Relaxed structures: Fm-3m Au(111) on C2/m NiPS3(001)

8 cells of Au(111) on 1 of NiPS3(001), with [10-1] along [100]; the film is strained by −0.2% and −0.3% in the plane and +0.4% along its normal. The learned potential PET-MAD placed the film on the substrate, for up to three pairs of terminations. DFT then relaxed up to 6 Å on each side of the interface, with the rest of the substrate held and the rest of the film rigid, and the same atoms of each slab alone.

The interface (Au40Ni16P16S48), relaxed in r2SCAN+rVV10:
120
Lattice="5.8008 0 0 0 10.0412 0 0 0 48" pbc="T T F"
S 2.509 0.794 6.671
S 5.338 2.51 6.663
S 2.509 4.227 6.671
S 5.409 5.814 6.671
S 2.437 7.531 6.663
S 5.409 9.248 6.671
P 1.52 2.51 7.113
P 4.42 7.531 7.113
Ni 4.413 0.839 8.193
Ni 4.413 4.181 8.193
Ni 1.512 5.86 8.193
Ni 1.512 9.202 8.193
P 1.505 2.51 9.272
P 4.405 7.531 9.272
S 0.516 0.794 9.715
S 3.488 2.51 9.723
S 0.516 4.227 9.715
S 3.416 5.814 9.715
S 0.587 7.531 9.723
S 3.416 9.248 9.715
S 4.422 0.794 13
S 1.45 2.51 12.992
S 4.422 4.227 13
S 1.521 5.814 13
S 4.35 7.531 12.992
S 1.521 9.248 13
P 3.433 2.51 13.443
P 0.532 7.531 13.443
Ni 0.525 0.839 14.522
Ni 0.525 4.181 14.522
Ni 3.425 5.86 14.522
Ni 3.425 9.202 14.522
P 3.418 2.51 15.602
P 0.517 7.531 15.602
S 2.429 0.794 16.044
S 2.429 4.227 16.044
S 5.329 5.814 16.044
S 5.329 9.248 16.044
S 5.401 2.51 16.052
S 2.5 7.531 16.052
S 0.534 0.794 19.33
S 3.363 2.51 19.322
S 0.534 4.227 19.33
S 3.434 5.814 19.33
S 0.462 7.531 19.322
S 3.434 9.248 19.33
P 5.345 2.51 19.772
P 2.445 7.531 19.772
Ni 2.438 0.839 20.852
Ni 2.438 4.181 20.852
Ni 5.338 5.86 20.852
Ni 5.338 9.202 20.852
P 5.331 2.51 21.931
P 2.43 7.531 21.931
S 4.342 0.794 22.374
S 1.513 2.51 22.382
S 4.342 4.227 22.374
S 1.441 5.814 22.374
S 4.413 7.531 22.382
S 1.441 9.248 22.374
S 2.45 0.791 25.664
S 5.275 2.51 25.658
S 2.449 4.23 25.664
S 5.35 5.811 25.664
S 2.375 7.53 25.658
S 5.351 9.25 25.664
P 1.461 2.51 26.114
P 4.362 7.531 26.114
Ni 4.351 0.842 27.172
Ni 4.35 4.178 27.172
Ni 1.45 5.863 27.172
Ni 1.451 9.198 27.172
P 1.443 2.51 28.283
P 4.345 7.531 28.284
S 0.449 0.78 28.704
S 3.437 2.51 28.729
S 0.448 4.24 28.704
S 3.349 5.801 28.704
S 0.537 7.532 28.73
S 3.349 9.26 28.704
Au 3.415 2.552 31.702
Au 0.514 7.572 31.702
Au 1.965 0.045 31.754
Au 4.867 0.039 31.755
Au 0.514 2.553 31.758
Au 1.968 5.06 31.754
Au 4.866 5.065 31.754
Au 3.414 7.573 31.757
Au 0.514 0.875 34.13
Au 3.415 0.88 34.114
Au 1.97 3.383 34.116
Au 4.859 3.383 34.114
Au 0.516 5.901 34.114
Au 3.415 5.896 34.13
Au 1.958 8.403 34.114
Au 4.87 8.403 34.116
Au 1.966 1.729 36.474
Au 4.866 1.729 36.474
Au 0.515 4.239 36.474
Au 3.416 4.239 36.474
Au 1.966 6.75 36.474
Au 4.866 6.75 36.474
Au 0.515 9.26 36.474
Au 3.416 9.26 36.474
Au 1.967 0.053 38.855
Au 4.867 0.053 38.855
Au 0.517 2.563 38.855
Au 3.417 2.563 38.855
Au 1.967 5.074 38.855
Au 4.867 5.074 38.855
Au 0.517 7.584 38.855
Au 3.417 7.584 38.855
Au 0.519 0.894 41.295
Au 3.419 0.894 41.295
Au 1.969 3.404 41.295
Au 4.87 3.404 41.295
Au 0.519 5.914 41.295
Au 3.419 5.914 41.295
Au 1.969 8.425 41.295
Au 4.87 8.425 41.295

The strained slab of Fm-3m Au(111) alone (Au40), relaxed in r2SCAN+rVV10:
40
Lattice="5.8008 0 0 0 10.0412 0 0 0 23.04" pbc="T T F"
Au 1.97 0.059 6.797
Au 4.87 0.059 6.797
Au 0.52 2.57 6.797
Au 3.42 2.569 6.797
Au 1.97 5.08 6.796
Au 4.87 5.08 6.796
Au 0.52 7.59 6.797
Au 3.42 7.59 6.797
Au 0.518 0.886 9.174
Au 3.419 0.886 9.174
Au 1.969 3.396 9.174
Au 4.869 3.396 9.174
Au 0.519 5.906 9.174
Au 3.419 5.906 9.174
Au 1.969 8.416 9.174
Au 4.869 8.416 9.174
Au 1.969 1.723 11.526
Au 4.869 1.723 11.526
Au 0.518 4.233 11.526
Au 3.419 4.233 11.526
Au 1.969 6.743 11.526
Au 4.869 6.743 11.526
Au 0.518 9.254 11.526
Au 3.419 9.254 11.526
Au 1.97 0.047 13.907
Au 4.87 0.047 13.907
Au 0.52 2.557 13.907
Au 3.42 2.557 13.907
Au 1.97 5.067 13.907
Au 4.87 5.067 13.907
Au 0.52 7.578 13.907
Au 3.42 7.578 13.907
Au 0.522 0.887 16.347
Au 3.422 0.887 16.347
Au 1.972 3.398 16.347
Au 4.873 3.398 16.347
Au 0.522 5.908 16.347
Au 3.422 5.908 16.347
Au 1.972 8.418 16.347
Au 4.873 8.418 16.347
